Relaxed surfaces of LaGaTeO6 (P312)

Miller indices refer to the conventional cell with roughly a = 5.2 Å, c = 5.2 Å. A slab's termination, or an adsorbate's site, needn't be the most stable one. Unless it was free, the lattice is the bulk crystal's, which may come from another functional.

A (10-10) slab (3 Ga, 3 La, 18 O and 3 Te atoms), relaxed in r2SCAN with the first 9 atoms held:
27
Lattice="5.1539 0 0 0 5.2372 0 0 0 27.5425" pbc="T T F"
Ga 0 2.619 12.283
O 1.648 1.53 12.479
O 3.506 3.708 12.479
O 4.16 1.53 13.613
O 0.994 3.708 13.613
Te 2.577 2.619 13.771
O 1.922 1.53 15.222
O 3.231 3.708 15.222
La 0 0 15.259
O 4.117 1.666 7.942
O 1.037 3.571 7.942
Ga 2.577 2.619 8.168
O 1.529 1.431 9.22
O 3.625 3.806 9.22
Te 0 2.619 9.265
O 4.449 1.567 10.738
O 0.704 3.67 10.738
La 2.577 0 10.854
Ga 2.577 2.619 16.727
O 4.224 1.554 16.955
O 0.93 3.683 16.955
O 1.573 1.506 18.049
O 3.58 3.731 18.049
Te 0 2.619 18.333
La 2.577 0 19.398
O 4.383 1.494 19.639
O 0.771 3.743 19.639

A (2-1-12) slab (6 Ga, 6 La, 36 O and 6 Te atoms), relaxed in r2SCAN:
54
Lattice="7.3479 0 0 0 8.9269 0 0 0 27.2844" pbc="T T F"
O 7.247 0.035 7.991
O 1.887 7.209 8.739
O 1.988 1.903 8.957
Ga 0.22 1.478 9.244
Te 0.132 7.559 9.236
La 3.449 0.267 9.255
O 5.571 7.315 9.334
O 5.543 1.62 9.46
O 4.904 4.382 9.661
O 0.12 5.986 10.333
O 0.055 3.008 10.414
O 0.464 8.888 10.542
La 2.065 4.331 10.662
Ga 5.472 5.922 10.717
Te 5.514 2.99 10.809
O 3.656 2.648 11.251
O 3.565 6.173 11.265
O 3.539 8.879 11.565
O 5.808 4.454 12.015
O 5.763 1.76 12.313
O 5.659 7.204 12.296
Ga 3.846 1.439 12.811
Te 3.793 7.386 12.752
La 7.326 8.899 12.947
O 1.9 7.309 13.126
O 1.877 1.572 13.185
O 1.59 4.349 13.248
O 4.186 8.813 14.036
O 3.899 6.035 14.1
O 3.876 2.846 14.159
La 5.798 4.436 14.337
Te 1.983 2.923 14.533
Ga 1.93 5.903 14.474
O 0.117 2.74 14.988
O 0.013 6.224 14.971
O 7.316 8.918 15.269
O 2.237 4.416 15.719
O 2.211 1.709 16.02
O 2.12 7.111 16.034
Te 0.262 7.453 16.476
Ga 0.304 1.458 16.567
La 3.711 8.795 16.622
O 5.312 4.425 16.742
O 5.721 7.471 16.87
O 5.656 1.523 16.952
O 0.872 8.846 17.623
O 0.233 6.084 17.825
O 0.205 2.851 17.951
Te 5.644 3.096 18.048
La 2.327 4.731 18.029
Ga 5.556 5.941 18.041
O 3.788 6.366 18.327
O 3.889 2.746 18.546
O 5.877 4.498 19.293

A (10-11) slab (4 Ga, 4 La, 24 O and 4 Te atoms), relaxed in r2SCAN with the first 15 atoms held:
36
Lattice="5.1539 0 0 2.577 6.8812 0 0 0 28.1069" pbc="T T F"
Ga 2.577 5.014 11.775
O 1.583 3.323 12.08
La 2.577 1.091 12.341
O 6.083 5.716 12.63
Te 5.154 4.049 12.907
O 4.499 2.279 13.304
O 3.57 4.981 13.493
O 1.648 1.163 14.614
O 5.808 3.937 14.717
Ga 5.154 2.119 15.172
O 4.16 0.428 15.477
La 2.577 5.077 15.738
O 3.506 2.821 16.027
Te 2.577 1.154 16.304
O 4.499 6.265 16.702
O 4.156 0.129 7.91
O 3.251 2.848 8.084
Ga 2.677 1.182 8.592
O 4.219 6.307 8.667
La 4.957 3.953 8.915
O 0.929 1.764 9.268
Te 0.027 0.052 9.491
O 1.977 5.149 9.914
O 3.642 0.978 10.279
O 4.222 4.033 11.242
O 3.299 6.8 11.327
O 0.98 2.077 16.933
O 6.681 5.071 17.969
O 3.207 1.062 18.146
Ga 5.072 6.141 18.616
La 5.221 2.207 19.036
O 4.101 4.389 18.955
O 3.42 6.775 19.45
Te 2.41 5.081 19.626
O 1.864 3.377 20.189
O 6.111 6.091 20.287

A (11-22) slab (6 Ga, 6 La, 36 O and 6 Te atoms), relaxed in r2SCAN:
54
Lattice="7.3479 0 0 0 8.9269 0 0 0 25.4186" pbc="T T F"
O 4.629 8.9 7.701
O 5.163 6.297 8.027
O 5.075 2.596 8.112
O 2.395 5.982 8.106
O 1.874 2.331 8.218
La 0.011 0.364 8.305
Ga 3.479 1.449 8.294
Te 3.628 7.339 8.316
O 2.247 8.663 8.306
O 6.697 4.401 9.629
La 1.785 4.171 9.672
O 6.991 7.451 9.818
Te 5.389 3.007 9.942
Ga 5.59 5.988 9.883
O 6.87 1.74 9.957
O 4.028 7.371 10.135
O 3.923 1.719 10.173
O 4.219 4.491 10.216
O 1.222 0.069 11.461
O 1.415 6.189 11.584
Te 0.03 7.508 11.725
O 5.714 2.821 11.846
O 1.329 2.892 11.797
O 5.959 6.196 11.785
Ga 7.257 1.54 11.918
La 3.673 0.097 11.953
O 6.093 8.913 12.074
O 2.945 4.45 13.345
La 5.365 4.56 13.465
Ga 1.78 6.004 13.5
O 3.078 1.732 13.634
O 3.323 7.285 13.573
O 0.361 7.355 13.622
Te 1.66 3.045 13.694
O 0.274 1.726 13.834
O 0.468 4.533 13.957
O 4.818 0.028 15.203
O 5.114 6.182 15.245
O 5.01 2.908 15.283
Ga 3.447 1.525 15.536
O 2.167 6.203 15.462
Te 3.648 7.47 15.476
O 2.047 2.988 15.6
La 7.253 8.634 15.746
O 2.341 8.865 15.789
Te 5.41 2.875 17.103
O 6.79 4.199 17.113
La 1.678 4.827 17.114
Ga 5.558 5.913 17.125
O 7.164 6.795 17.201
O 6.643 1.518 17.313
O 3.963 7.06 17.306
O 3.874 1.834 17.392
O 4.408 4.437 17.718

A (20-21) slab (5 Ga, 5 La, 30 O and 5 Te atoms), relaxed in r2SCAN with the first 18 atoms held:
45
Lattice="5.1539 0 0 2.577 11.3858 0 0 0 26.3754" pbc="T T F"
O 0.654 1.676 11.197
Te 5.154 6.061 11.489
La 2.577 3.068 11.831
O 3.57 7.125 11.77
O 4.225 10.383 11.926
Ga 5.154 0.076 12.173
O 4.499 4.49 12.396
O 3.506 1.001 12.78
O 6.737 9.939 12.969
O 5.808 6.494 13.25
Te 5.154 10.879 13.542
O 0.994 0.557 13.823
La 2.577 7.886 13.884
O 1.648 3.815 13.979
Ga 5.154 4.894 14.226
O 4.499 9.308 14.449
O 3.506 5.819 14.833
O 4.16 3.371 15.022
O 4.081 0.807 7.819
Ga 2.537 1.591 8.398
O 0.998 2.565 8.57
O 1.489 0.097 8.883
O 3.114 8.123 9.13
Te 5.112 1.174 9.417
La 4.772 9.327 9.745
O 3.575 2.283 9.825
O 4.202 5.549 9.938
Ga 2.643 6.679 10.141
O 7.027 11.038 10.38
O 6.085 7.574 10.764
O 1.621 5.161 10.938
O 5.736 11.348 15.346
Te 2.581 4.275 15.646
La 5.252 1.414 15.746
O 6.153 5.401 15.887
O 6.553 8.492 16.04
Ga 4.984 9.83 16.295
O 1.824 2.763 16.475
O 3.974 8.259 17.017
O 3.317 10.645 16.999
O 3.337 4.877 17.308
La 5.037 6.304 17.591
Te 2.309 9.096 17.556
O 5.992 10.19 17.937
O 1.958 7.717 18.728
